Relaxed crystal structures

CeIr2 (Fd-3m), relaxed in PBEsol:
{"group": "Fd-3m", "origin": 2, "cell": {"a": 7.527}, "sites": [["Ce", "8a", 0.125, 0.125, 0.125], ["Ir", "16d", 0.5, 0.5, 0.5]]}

NdIr2 (Fd-3m), relaxed in PBEsol:
{"group": "Fd-3m", "origin": 2, "cell": {"a": 7.596}, "sites": [["Nd", "8a", 0.125, 0.125, 0.125], ["Ir", "16d", 0.5, 0.5, 0.5]]}
